Relaxed crystal structures

Pt18Sn12Sb24Cl (P1), no spin, relaxed in r2SCAN:
{"group": "P1", "cell": {"a": 8.433, "b": 12.124, "c": 12.819, "alpha": 90.35, "beta": 96.86, "gamma": 90.42}, "sites": [["Pt", "1a", 0, 0, 0], ["Pt", "1a", -0.01, 0.3407, -0.0121], ["Pt", "1a", -0.0018, 0.6724, -0.0106], ["Pt", "1a", 0.3256, 0.0128, 0.6498], ["Pt", "1a", 0.3245, 0.3442, 0.6513], ["Pt", "1a", 0.3267, 0.6771, 0.6529], ["Pt", "1a", 0.6618, 0.0098, 0.3218], ["Pt", "1a", 0.659, 0.3444, 0.3139], ["Pt", "1a", 0.6602, 0.6759, 0.3181], ["Pt", "1a", 0.1598, 0.1763, 0.3217], ["Pt", "1a", 0.1617, 0.5104, 0.3214], ["Pt", "1a", 0.1639, 0.8422, 0.3271], ["Pt", "1a", 0.4835, 0.1756, -0.0081], ["Pt", "1a", 0.4909, 0.5093, -0.0111], ["Pt", "1a", 0.5064, 0.8419, -0.0118], ["Pt", "1a", 0.8206, 0.1957, 0.6361], ["Pt", "1a", 0.8279, 0.5097, 0.6487], ["Pt", "1a", 0.825, 0.8343, 0.651], ["Sn", "1a", 0.1732, 0.0071, 0.1857], ["Sn", "1a", 0.1599, 0.3423, 0.1791], ["Sn", "1a", 0.1667, 0.6767, 0.1818], ["Sn", "1a", 0.4584, 1.0127, 0.848], ["Sn", "1a", 0.4917, 0.342, 0.8458], ["Sn", "1a", 0.4976, 0.6712, 0.8443], ["Sn", "1a", 0.8104, 0.9216, 0.8355], ["Sn", "1a", 0.8187, 0.3583, 0.798], ["Sn", "1a", 0.8221, 0.6618, 0.798], ["Sn", "1a", 0.8262, 0.0097, 0.5177], ["Sn", "1a", 0.8326, 0.3507, 0.5003], ["Sn", "1a", 0.8304, 0.6751, 0.5079], ["Sb", "1a", 0.1471, 0.0113, 0.4631], ["Sb", "1a", 0.1548, 0.3449, 0.4598], ["Sb", "1a", 0.1541, 0.6747, 0.463], ["Sb", "1a", 0.4917, 0.0084, 0.1303], ["Sb", "1a", 0.4809, 0.3433, 0.127], ["Sb", "1a", 0.4866, 0.6767, 0.1275], ["Sb", "1a", 0.1353, 0.1808, 0.7026], ["Sb", "1a", 0.1426, 0.5099, 0.706], ["Sb", "1a", 0.1412, 0.8421, 0.7049], ["Sb", "1a", 0.1659, 0.1728, 0.9341], ["Sb", "1a", 0.1779, 0.5062, 0.9343], ["Sb", "1a", 0.1864, 0.8381, 0.9374], ["Sb", "1a", 0.4741, 0.1776, 0.3656], ["Sb", "1a", 0.476, 0.5095, 0.3718], ["Sb", "1a", 0.4776, 0.8421, 0.3744], ["Sb", "1a", 0.5033, 0.1821, 0.5878], ["Sb", "1a", 0.5118, 0.5106, 0.5998], ["Sb", "1a", 0.5111, 0.8438, 0.6005], ["Sb", "1a", 0.8077, 0.1711, 0.0427], ["Sb", "1a", 0.8077, 0.5077, 0.0383], ["Sb", "1a", 0.8189, 0.8322, 0.0582], ["Sb", "1a", 0.8457, 0.1765, 0.2676], ["Sb", "1a", 0.8465, 0.511, 0.2643], ["Sb", "1a", 0.8502, 0.8438, 0.281], ["Cl", "1a", 0.7359, 0.1206, 0.7967]]}

Pt18Sn12Sb24F (P1), no spin, relaxed in r2SCAN:
{"group": "P1", "cell": {"a": 8.475, "b": 11.921, "c": 12.872, "alpha": 90.01, "beta": 97.32, "gamma": 90.01}, "sites": [["Pt", "1a", 0, 0, 0], ["Pt", "1a", -0.0002, 0.3319, -0.0002], ["Pt", "1a", -0.0001, 0.6672, -0.0002], ["Pt", "1a", 0.3267, -0.0006, 0.6637], ["Pt", "1a", 0.326, 0.3319, 0.6684], ["Pt", "1a", 0.3242, 0.6675, 0.6729], ["Pt", "1a", 0.6644, -0.0007, 0.3314], ["Pt", "1a", 0.6662, 0.3312, 0.3273], ["Pt", "1a", 0.6675, 0.6682, 0.3227], ["Pt", "1a", 0.1659, 0.1669, 0.3365], ["Pt", "1a", 0.1645, 0.4998, 0.3311], ["Pt", "1a", 0.1668, 0.8321, 0.3364], ["Pt", "1a", 0.4977, 0.1611, 0.0006], ["Pt", "1a", 0.4975, 0.4993, 0.0008], ["Pt", "1a", 0.4978, 0.8391, 0.0006], ["Pt", "1a", 0.8277, 0.167, 0.6644], ["Pt", "1a", 0.8295, 0.4998, 0.6694], ["Pt", "1a", 0.8263, 0.8319, 0.6646], ["Sn", "1a", 0.1687, -0.0002, 0.1926], ["Sn", "1a", 0.1675, 0.3288, 0.1899], ["Sn", "1a", 0.1676, 0.6703, 0.1899], ["Sn", "1a", 0.502, -0.0001, 0.8524], ["Sn", "1a", 0.5025, 0.3283, 0.8607], ["Sn", "1a", 0.5032, 0.6709, 0.8618], ["Sn", "1a", 0.826, -0.0003, 0.8082], ["Sn", "1a", 0.8266, 0.3291, 0.8106], ["Sn", "1a", 0.8264, 0.6699, 0.8107], ["Sn", "1a", 0.8322, -0.0008, 0.5223], ["Sn", "1a", 0.8309, 0.3363, 0.5212], ["Sn", "1a", 0.8309, 0.6638, 0.5193], ["Sb", "1a", 0.1531, -0.0008, 0.4754], ["Sb", "1a", 0.1559, 0.3359, 0.4763], ["Sb", "1a", 0.1551, 0.6641, 0.4777], ["Sb", "1a", 0.4879, -0.0002, 0.1445], ["Sb", "1a", 0.488, 0.329, 0.1376], ["Sb", "1a", 0.4875, 0.6704, 0.1362], ["Sb", "1a", 0.14, 0.1651, 0.7189], ["Sb", "1a", 0.1392, 0.4993, 0.723], ["Sb", "1a", 0.1383, 0.8352, 0.7199], ["Sb", "1a", 0.184, 0.1648, 0.9449], ["Sb", "1a", 0.1848, 0.4993, 0.9477], ["Sb", "1a", 0.1839, 0.835, 0.9455], ["Sb", "1a", 0.4802, 0.167, 0.3876], ["Sb", "1a", 0.4724, 0.4994, 0.3431], ["Sb", "1a", 0.4813, 0.8304, 0.3872], ["Sb", "1a", 0.5153, 0.1671, 0.6137], ["Sb", "1a", 0.5227, 0.4993, 0.6587], ["Sb", "1a", 0.5138, 0.8304, 0.614], ["Sb", "1a", 0.8132, 0.1649, 0.0514], ["Sb", "1a", 0.8124, 0.4994, 0.0485], ["Sb", "1a", 0.8135, 0.8349, 0.0507], ["Sb", "1a", 0.8524, 0.1648, 0.2783], ["Sb", "1a", 0.8533, 0.4994, 0.2743], ["Sb", "1a", 0.8538, 0.8354, 0.2772], ["F", "1a", 0.4972, 0.5378, 0.5001]]}

Pt3Sn2Sb4 (Pm), relaxed in PBEsol:
{"group": "Pm", "cell": {"a": 8.42, "b": 3.954, "c": 12.667, "beta": 96.77}, "sites": [["Pt", "1a", 0, 0, 0], ["Pt", "1a", 0.3269, 0, 0.6648], ["Pt", "1a", 0.6636, 0, 0.3299], ["Pt", "1b", 0.1647, 0.5, 0.3358], ["Pt", "1b", 0.4976, 0.5, 0.0013], ["Pt", "1b", 0.8283, 0.5, 0.6654], ["Sn", "1a", 0.1679, 0, 0.1915], ["Sn", "1a", 0.5003, 0, 0.8557], ["Sn", "1a", 0.8257, 0, 0.8095], ["Sn", "1a", 0.8304, 0, 0.5219], ["Sb", "1a", 0.1532, 0, 0.4761], ["Sb", "1a", 0.4888, 0, 0.1417], ["Sb", "1b", 0.1401, 0.5, 0.7189], ["Sb", "1b", 0.1855, 0.5, 0.9467], ["Sb", "1b", 0.4779, 0.5, 0.3863], ["Sb", "1b", 0.5164, 0.5, 0.6149], ["Sb", "1b", 0.8117, 0.5, 0.0496], ["Sb", "1b", 0.8518, 0.5, 0.2783]]}
